Relaxed structures from a DFT study of cleavage through a sheet of B on Al sites in the (10-10) plane of AlN (P63mc); wurtzite structure, 1.62 B per nm² or 1 per 4 primitive cells of the plane, neutral cell, cut between atomic planes 1.79 Å apart, with Al and N outermost on both sides

They can include metastable forms, forms that only their symmetry keeps from distorting, and reference structures, such as a clean host or a free molecule. Many lattices were held, and may come from another functional. Learned potentials proposed many of the starting structures, and made any amorphous part.

A slab (31 Al, 1 B and 32 N atoms), relaxed in r2SCAN with the first 16 atoms held:
64
Lattice="6.2097 -4.9754 0 6.2097 4.9754 0 0 0 21.5" pbc="T T F"
N 6.209 -4.375 9.835
Al 3.104 -2.476 9.835
Al 6.209 -2.476 9.835
Al 9.314 -2.476 9.835
N 3.104 0.6 9.835
N 6.209 0.6 9.835
N 9.314 0.6 9.835
Al 6.209 2.499 9.835
Al 6.209 -4.964 11.628
N 3.104 -1.887 11.628
N 6.209 -1.887 11.628
N 9.314 -1.887 11.628
Al 3.104 0.011 11.628
Al 6.209 0.011 11.628
Al 9.314 0.011 11.628
N 6.209 3.088 11.628
N 3.104 -2.383 6.318
N 6.209 -2.383 6.318
N 9.314 -2.383 6.318
N 6.209 2.592 6.32
Al 6.209 -4.111 6.57
Al 3.104 0.864 6.572
Al 6.209 0.864 6.573
Al 9.314 0.864 6.572
Al 4.656 -1.791 7.033
Al 7.762 -1.791 7.033
Al 4.656 3.184 7.033
Al 7.762 3.184 7.033
N 1.552 0.1 7.106
N 4.656 0.1 7.107
N 7.762 0.1 7.107
N 10.867 0.1 7.106
N 4.656 -1.897 8.991
N 7.762 -1.897 8.991
Al 1.552 -0.024 9.02
Al 4.657 -0.026 9.022
Al 7.761 -0.026 9.022
Al 10.866 -0.024 9.02
N 4.657 3.08 8.994
N 7.762 3.08 8.994
Al 4.68 -2.507 12.448
Al 7.739 -2.507 12.448
N 4.654 0.593 12.441
N 7.764 0.593 12.441
Al 4.651 2.457 12.447
Al 7.767 2.457 12.447
N 1.553 0.6 12.481
N 10.865 0.6 12.481
N 4.853 -2.334 14.38
N 7.565 -2.334 14.38
Al 4.648 0.604 14.369
Al 7.77 0.604 14.369
Al 1.504 0.705 14.448
Al 10.914 0.705 14.448
N 4.631 2.509 14.389
N 7.787 2.509 14.389
B 6.209 -1.596 14.639
Al 3.172 -1.668 14.896
Al 9.246 -1.668 14.896
N 6.209 -0.213 14.878
Al 6.209 3.295 14.878
N 3.084 0.074 15.099
N 9.334 0.074 15.099
N 6.209 -4.946 15.156

A periodic cell of the crystal with a sheet of the guest (31 Al, 1 B and 32 N atoms), relaxed in r2SCAN with its height free:
64
Lattice="6.2097 -4.9754 0 6.2097 4.9754 0 0 0 10.6687" pbc="T T T"
N 6.211 -1.957 0.681
Al 6.211 -0.027 0.837
Al 6.211 -4.909 0.864
N 3.102 -1.886 0.886
N 9.32 -1.886 0.886
Al 3.111 0.007 0.882
Al 9.311 0.007 0.882
N 6.211 3.134 0.874
Al 4.671 -2.484 1.714
Al 7.751 -2.484 1.714
N 1.561 0.603 1.763
N 4.677 0.59 1.754
N 7.746 0.59 1.754
N 10.862 0.603 1.763
Al 4.667 2.5 1.762
Al 7.755 2.5 1.762
N 4.673 -1.891 3.517
N 7.749 -1.891 3.517
Al 1.556 0.006 3.547
Al 4.665 0.008 3.543
Al 7.758 0.008 3.543
Al 10.867 0.006 3.547
N 4.654 3.083 3.557
N 7.769 3.083 3.557
N 6.211 -4.381 4.432
Al 3.122 -2.48 4.44
Al 6.211 -2.483 4.426
Al 9.3 -2.48 4.44
N 3.11 0.595 4.438
N 6.211 0.6 4.439
N 9.313 0.595 4.438
Al 6.211 2.494 4.443
N 3.131 -1.894 6.249
N 6.211 -1.884 6.21
N 9.291 -1.894 6.249
Al 0.001 0.001 6.218
Al 3.11 0.008 6.23
Al 6.211 0.01 6.223
Al 9.313 0.008 6.23
N 6.211 3.079 6.233
Al 4.701 -2.485 7.144
Al 7.721 -2.485 7.144
N 1.549 0.602 7.1
N 4.661 0.589 7.126
N 7.761 0.589 7.126
N 10.873 0.602 7.1
Al 4.652 2.497 7.125
Al 7.771 2.497 7.125
Al 4.696 -0.026 8.91
Al 7.727 -0.026 8.91
Al 1.545 0.069 8.897
Al 10.877 0.069 8.897
N 4.642 3.132 8.902
N 7.78 3.132 8.902
N 4.83 -1.956 8.989
N 7.593 -1.956 8.989
N 6.211 -4.175 9.77
Al 3.143 -2.478 9.781
B 6.211 -2.51 9.779
Al 9.28 -2.478 9.781
N 3.127 0.597 9.765
N 6.211 0.642 9.768
N 9.296 0.597 9.765
Al 6.211 2.518 9.771
